Relaxed structures: Ama2 Sr2SnS4(010) on I4/mcm Ba3SiO5(112)

1 cell of Sr2SnS4(010) on 1 of Ba3SiO5(112), with [001] along [11-1]; the film is strained by +4.6% and +2.6% in the plane and −2.5% along its normal. The learned potential PET-MAD placed the film on the substrate, for up to three pairs of terminations. DFT then relaxed up to 6 Å on each side of the interface, with the rest of the substrate held and the rest of the film rigid, and the same atoms of each slab alone.

The interface (30 Ba, 50 O, 32 S, 10 Si, 8 Sn and 16 Sr atoms), relaxed in r2SCAN+rVV10:
146
Lattice="7.6082 0 0 0 10.2555 0 0 0 51.84" pbc="T T F"
Ba 6.885 0.659 6.635
O 4.858 2.615 6.831
Ba 4.019 5.112 6.792
O 6.074 8.958 7.74
Ba 0.96 7.552 7.774
O 6.083 6.344 7.888
O 3.689 7.572 7.908
O 1.861 5.057 8.05
O 1.148 0.052 8.094
Si 5.267 7.684 8.341
Si 5.233 2.584 8.41
O 6.857 2.461 8.594
Ba 1.876 2.54 8.677
O 4.634 3.926 9.138
O 4.534 1.314 9.169
O 5.251 7.791 9.984
Ba 3.133 9.604 10.03
Ba 6.911 5.059 10.176
Ba 3.138 5.839 10.247
Ba 6.909 10.253 10.253
O 0.89 7.673 10.416
O 1.75 1.252 11.373
O 1.756 3.869 11.369
Ba 4.349 2.553 11.597
O 7.036 2.576 11.783
O 4.848 0 12.065
Si 1.044 2.564 12.065
O 4.848 5.128 12.065
Si 1.044 7.692 12.065
O 2.656 7.692 12.372
Ba 5.32 7.692 12.581
O 0.318 6.378 12.727
O 0.318 9.005 12.727
O 1.203 2.564 13.698
Ba 2.772 0 13.959
Ba 6.576 0.7 13.959
Ba 6.576 4.428 13.959
Ba 2.772 5.128 13.959
O 4.342 2.564 14.219
O 5.227 6.378 15.19
O 5.227 9.005 15.19
Ba 0.225 7.692 15.336
O 2.888 7.692 15.545
O 0.696 0 15.853
Si 4.5 2.564 15.853
O 0.696 5.128 15.853
Si 4.5 7.692 15.853
O 6.112 2.564 16.16
Ba 1.168 2.564 16.369
O 3.773 1.25 16.516
O 3.773 3.877 16.516
O 4.659 7.692 17.486
Ba 6.228 0 17.747
Ba 6.228 5.128 17.747
Ba 2.424 5.827 17.747
Ba 2.424 9.556 17.747
O 0.19 7.692 18.007
O 1.075 1.25 18.978
O 1.075 3.877 18.978
Ba 3.681 2.564 19.124
O 6.344 2.564 19.333
Si 0.34 2.558 19.643
O 4.173 5.168 19.612
O 4.196 0.005 19.662
Si 0.339 7.708 19.65
O 1.951 7.732 19.957
Ba 4.628 7.7 20.184
O 7.256 6.389 20.332
O 7.193 9.004 20.32
O 0.502 2.564 21.282
Ba 2.004 0.034 21.407
Ba 5.935 4.422 21.464
Ba 2.103 5.112 21.466
O 3.781 2.753 21.616
Ba 5.741 0.61 21.729
O 4.636 6.361 22.746
O 4.222 8.93 22.842
Ba 7.162 7.725 23.037
Si 3.722 2.674 23.257
O 2.136 7.276 23.287
O 0.275 10.126 23.386
Si 3.745 7.516 23.487
O 2.889 1.342 23.607
O 5.304 2.675 23.706
O 7.515 5.042 23.746
O 2.974 4.02 23.805
Ba 0.402 2.417 23.961
Ba 5.361 4.964 25.026
O 3.936 7.407 25.138
Ba 2.165 9.767 25.145
Sr 1.761 5.579 25.225
S 7.332 7.555 26.27
S 2.167 2.571 26.607
Sr 4.623 7.865 27.484
S 5.498 0.455 27.888
S 5.77 4.131 28.011
Sn 4.078 2.401 28.051
S 2.493 5.854 28.256
Sn 0.826 7.564 28.44
S 2.092 9.598 28.476
Sr 0.354 1.986 28.89
S 6.568 7.503 29.983
S 3.039 2.483 30.221
Sr 4.543 5.038 30.671
Sr 4.367 10.133 30.782
S 6.328 2.408 31.384
S 3.106 7.536 31.406
Sr 0.402 7.537 32.636
S 1.919 0.458 33.029
Sn 0.498 2.408 33.006
S 1.919 4.359 33.03
S 5.723 5.586 33.49
Sn 4.302 7.536 33.516
S 5.724 9.486 33.494
Sr 4.206 2.41 33.886
S 6.911 2.408 35.115
S 2.522 7.537 35.138
Sr 0.69 4.974 35.776
Sr 0.688 10.099 35.779
S 2.524 2.408 36.418
S 6.91 7.536 36.44
Sr 4.206 7.537 37.671
Sn 4.302 2.408 38.04
S 5.723 0.458 38.063
S 5.723 4.359 38.064
S 1.919 5.586 38.524
S 1.92 9.486 38.528
Sn 0.498 7.536 38.55
Sr 0.402 2.41 38.919
S 3.107 2.408 40.15
S 6.327 7.537 40.172
Sr 4.269 5.076 40.709
Sr 4.548 10.124 40.855
S 2.978 7.682 41.42
S 6.44 2.437 41.488
Sr 0.334 6.881 42.667
S 2.023 4.458 42.932
Sn 0.611 2.57 43.146
S 2.225 0.757 43.239
S 5.402 5.544 43.523
Sn 4.01 7.52 43.608
S 5.722 9.256 43.612
Sr 4.466 2.733 43.761
S 2.152 7.595 45.106
S 7.03 2.387 45.242
Sr 0.458 9.945 45.2

The strained slab of Ama2 Sr2SnS4(010) alone (32 S, 8 Sn and 16 Sr atoms), relaxed in r2SCAN+rVV10:
56
Lattice="7.6082 0 0 0 10.2555 0 0 0 32" pbc="T T F"
Sr 0.462 4.831 6.548
S 7.054 7.538 6.532
S 2.168 2.478 6.65
Sr 4.477 7.859 7.992
S 5.723 4.136 8.15
S 5.412 0.424 8.238
Sn 4.014 2.396 8.162
S 2.238 5.89 8.522
Sn 0.63 7.706 8.625
S 2.039 9.599 8.836
Sr 0.345 1.777 9.084
S 2.987 2.557 10.348
S 6.458 7.557 10.28
Sr 4.572 5.002 10.915
Sr 4.286 10.21 11.062
S 6.343 2.414 11.603
S 3.121 7.541 11.626
Sr 0.416 7.543 12.856
S 1.934 0.463 13.248
Sn 0.513 2.413 13.225
S 1.934 4.364 13.249
S 5.738 5.591 13.71
Sn 4.317 7.541 13.735
S 5.739 9.491 13.713
Sr 4.221 2.415 14.105
S 6.926 2.414 15.335
S 2.537 7.542 15.358
Sr 0.704 4.979 15.995
Sr 0.703 10.105 15.999
S 2.538 2.414 16.637
S 6.925 7.541 16.66
Sr 4.221 7.543 17.89
S 5.738 0.463 18.282
Sn 4.317 2.413 18.259
S 5.738 4.364 18.284
S 1.934 5.591 18.744
S 1.935 9.491 18.747
Sn 0.512 7.541 18.77
Sr 0.417 2.415 19.139
S 3.122 2.414 20.369
S 6.341 7.542 20.392
Sr 4.283 5.081 20.929
Sr 4.563 10.13 21.074
S 2.993 7.688 21.64
S 6.455 2.442 21.707
Sr 0.349 6.886 22.886
S 2.038 4.463 23.152
Sn 0.626 2.576 23.365
S 2.24 0.762 23.459
S 5.417 5.549 23.742
Sn 4.025 7.526 23.828
S 5.737 9.261 23.831
Sr 4.481 2.738 23.98
S 2.167 7.6 25.325
Sr 0.473 9.951 25.42
S 7.045 2.392 25.461
